Relaxed surfaces of Ti2NbTa (Fm-3m)

Miller indices refer to the conventional cell with roughly a = 6.5 Å. A slab's termination, or an adsorbate's site, needn't be the most stable one. Unless it was free, the lattice is the bulk crystal's, which may come from another functional.

A (110) slab (4 Nb, 4 Ta and 8 Ti atoms), relaxed in RPBE with the first 8 atoms held:
16
Lattice="4.662 0 0 0 6.5931 0 0 0 21.893" pbc="T T F"
Nb 2.331 0 9.781
Ti 0 1.648 9.781
Ta 2.331 3.297 9.781
Ti 0 4.945 9.781
Ta 0 0 12.112
Ti 2.331 1.648 12.112
Nb 0 3.297 12.112
Ti 2.331 4.945 12.112
Ta 0 0 7.601
Ti 2.331 1.623 7.563
Nb 0 3.297 7.645
Ti 2.331 4.97 7.563
Nb 2.331 0 14.249
Ti 0 1.674 14.33
Ta 2.331 3.297 14.292
Ti 0 4.919 14.33

A (110) slab (4 Nb, 4 Ta and 8 Ti atoms), relaxed in RPBE with the first 8 atoms held:
16
Lattice="4.662 0 0 0 6.5931 0 0 0 21.893" pbc="T T F"
Ti 2.331 1.623 6.313
Ti 2.331 4.97 6.313
Ta 0 0 6.351
Nb 0 3.297 6.395
Nb 2.331 0 8.531
Ti 0 1.648 8.531
Ta 2.331 3.297 8.531
Ti 0 4.945 8.531
Ti 2.331 1.638 10.844
Ti 2.331 4.955 10.844
Ta 0 0 11
Nb 0 3.297 10.973
Nb 2.331 0 13.004
Ta 2.331 3.297 13.013
Ti 0 1.681 13.176
Ti 0 4.912 13.176

A (110) slab with H added as an adsorbate (1 H, 8 Nb, 8 Ta and 16 Ti atoms), relaxed in RPBE with the first 16 atoms held:
33
Lattice="4.662 6.5931 0 -4.662 6.5931 0 0 0 21.893" pbc="T T F"
Ti -2.331 4.97 6.313
Ti 2.331 4.97 6.313
Ti -2.331 8.216 6.313
Ti 2.331 8.216 6.313
Ta 0 0 6.351
Nb 0 3.297 6.395
Ta 0 6.593 6.351
Nb 0 9.89 6.395
Ti 0 1.648 8.531
Ta -2.331 3.297 8.531
Ta 2.331 3.297 8.531
Ti 0 4.945 8.531
Nb -2.331 6.593 8.531
Nb 2.331 6.593 8.531
Ti 0 8.241 8.531
Ti 0 11.538 8.531
Ti 2.301 4.953 10.838
Ti -2.355 8.202 10.83
Ti 2.297 8.262 10.842
Ti -2.353 4.951 10.92
Nb -0.009 3.295 10.976
Ta -0.019 6.583 10.995
Ta 4.626 6.582 10.981
Nb -0.031 9.914 10.964
Nb 2.33 6.669 12.974
Ta -2.338 9.823 12.972
Ta -2.335 3.333 13.136
Ti 0.043 4.912 13.149
Nb -2.32 6.553 13.128
Ti 0.012 1.668 13.182
Ti 0.008 8.267 13.162
Ti 0.019 11.526 13.156
H -2.925 4.914 14.247

A (110) slab with H added as an adsorbate (1 H, 8 Nb, 8 Ta and 16 Ti atoms), relaxed in RPBE with the first 16 atoms held:
33
Lattice="4.662 6.5931 0 -4.662 6.5931 0 0 0 21.893" pbc="T T F"
Ti -2.331 4.97 6.313
Ti 2.331 4.97 6.313
Ti -2.331 8.216 6.313
Ti 2.331 8.216 6.313
Ta 0 0 6.351
Nb 0 3.297 6.395
Ta 0 6.593 6.351
Nb 0 9.89 6.395
Ti 0 1.648 8.531
Ta -2.331 3.297 8.531
Ta 2.331 3.297 8.531
Ti 0 4.945 8.531
Nb -2.331 6.593 8.531
Nb 2.331 6.593 8.531
Ti 0 8.241 8.531
Ti 0 11.538 8.531
Ti 2.479 4.937 10.84
Ti -2.201 4.973 10.794
Ti -2.183 8.249 10.84
Ti 2.461 8.213 10.794
Nb 0.065 3.297 10.944
Ta 0.09 6.545 11.044
Ta -4.572 6.641 11.044
Nb 0.081 9.89 11.03
Ta 2.07 9.89 12.885
Ta 2.077 3.297 13.04
Nb -2.558 6.584 12.958
Nb 2.104 6.603 12.958
Ti -0.339 8.203 13.174
Ti -0.339 11.577 13.174
Ti -0.292 1.787 13.264
Ti -0.292 4.806 13.264
H 0.543 3.297 14.308

A (110) slab with H added as an adsorbate (1 H, 8 Nb, 8 Ta and 16 Ti atoms), relaxed in RPBE with the first 16 atoms held:
33
Lattice="4.662 6.5931 0 -4.662 6.5931 0 0 0 21.893" pbc="T T F"
Ti -2.331 4.97 6.313
Ti 2.331 4.97 6.313
Ti -2.331 8.216 6.313
Ti 2.331 8.216 6.313
Ta 0 0 6.351
Nb 0 3.297 6.395
Ta 0 6.593 6.351
Nb 0 9.89 6.395
Ti 0 1.648 8.531
Ta -2.331 3.297 8.531
Ta 2.331 3.297 8.531
Ti 0 4.945 8.531
Nb -2.331 6.593 8.531
Nb 2.331 6.593 8.531
Ti 0 8.241 8.531
Ti 0 11.538 8.531
Ti -2.331 4.963 10.826
Ti 2.331 4.951 10.829
Ti 2.331 8.232 10.819
Ti -2.331 8.23 10.926
Ta -0.007 0.015 10.992
Nb -0.007 3.28 10.988
Ta 0.007 6.609 10.992
Nb 0.007 9.873 10.988
Ta -2.331 3.318 12.969
Nb 2.331 6.563 12.964
Ta 2.331 3.304 13.109
Nb -2.331 6.584 13.126
Ti 0.055 1.663 13.174
Ti -0.005 4.927 13.171
Ti -0.055 8.256 13.174
Ti 0.005 11.52 13.171
H -2.331 8.27 14.274

A (110) slab (8 Nb, 8 Ta and 16 Ti atoms), relaxed in RPBE with the first 16 atoms held:
32
Lattice="4.662 6.5931 0 -4.662 6.5931 0 0 0 21.893" pbc="T T F"
Ti -2.331 4.97 6.313
Ti 2.331 4.97 6.313
Ti -2.331 8.216 6.313
Ti 2.331 8.216 6.313
Ta 0 0 6.351
Nb 0 3.297 6.395
Ta 0 6.593 6.351
Nb 0 9.89 6.395
Ti 0 1.648 8.531
Ta -2.331 3.297 8.531
Ta 2.331 3.297 8.531
Ti 0 4.945 8.531
Nb -2.331 6.593 8.531
Nb 2.331 6.593 8.531
Ti 0 8.241 8.531
Ti 0 11.538 8.531
Ti -2.19 4.958 10.82
Ti 2.472 4.959 10.819
Ti -2.19 8.227 10.819
Ti 2.472 8.228 10.82
Nb 0.092 3.297 11.015
Ta -4.557 6.591 11.019
Ta 0.105 6.595 11.019
Nb 0.091 9.89 11.01
Ta 2.127 3.297 12.96
Nb -2.516 6.594 12.978
Nb 2.146 6.592 12.978
Ta 2.127 9.89 12.964
Ti -0.284 1.662 13.173
Ti -0.284 4.931 13.173
Ti -0.283 8.26 13.176
Ti -0.283 11.519 13.176
